Relaxed crystal structures

Zr3Si (P42/n), relaxed in r2SCAN+rVV10:
{"group": "P4_2/n", "origin": 2, "cell": {"a": 10.997, "c": 5.43}, "sites": [["Zr", "8g", 0.0339, 0.5705, 0.2406], ["Zr", "8g", 0.112, 0.2225, 0.0275], ["Zr", "8g", 0.1418, 0.6679, 0.7177], ["Si", "8g", 0.0448, 0.2078, 0.5374]]}

Zr3As (P42/n), relaxed in r2SCAN+rVV10:
{"group": "P4_2/n", "origin": 2, "cell": {"a": 10.99, "c": 5.455}, "sites": [["Zr", "8g", 0.0347, 0.5688, 0.2386], ["Zr", "8g", 0.1107, 0.2235, 0.0335], ["Zr", "8g", 0.1446, 0.6668, 0.7126], ["As", "8g", 0.0443, 0.2097, 0.5387]]}

Nb3As (P42/n), relaxed in r2SCAN+rVV10:
{"group": "P4_2/n", "origin": 2, "cell": {"a": 10.284, "c": 5.213}, "sites": [["Nb", "8g", 0.0363, 0.5555, 0.2399], ["Nb", "8g", 0.1011, 0.2386, 0.0193], ["Nb", "8g", 0.1564, 0.6657, 0.7268], ["As", "8g", 0.0436, 0.229, 0.5208]]}

Nb3Ge (P42/n), relaxed in r2SCAN+rVV10:
{"group": "P4_2/n", "origin": 2, "cell": {"a": 10.289, "c": 5.249}, "sites": [["Nb", "8g", 0.037, 0.5597, 0.2346], ["Nb", "8g", 0.1017, 0.2336, 0.0292], ["Nb", "8g", 0.154, 0.666, 0.714], ["Ge", "8g", 0.0453, 0.2225, 0.5335]]}

Nb3Ga (P42/n), relaxed in r2SCAN+rVV10:
{"group": "P4_2/n", "origin": 2, "cell": {"a": 10.292, "c": 5.271}, "sites": [["Nb", "8g", 0.0389, 0.5612, 0.23], ["Nb", "8g", 0.0996, 0.2311, 0.0459], ["Nb", "8g", 0.1509, 0.6665, 0.7044], ["Ga", "8g", 0.0483, 0.2195, 0.5499]]}
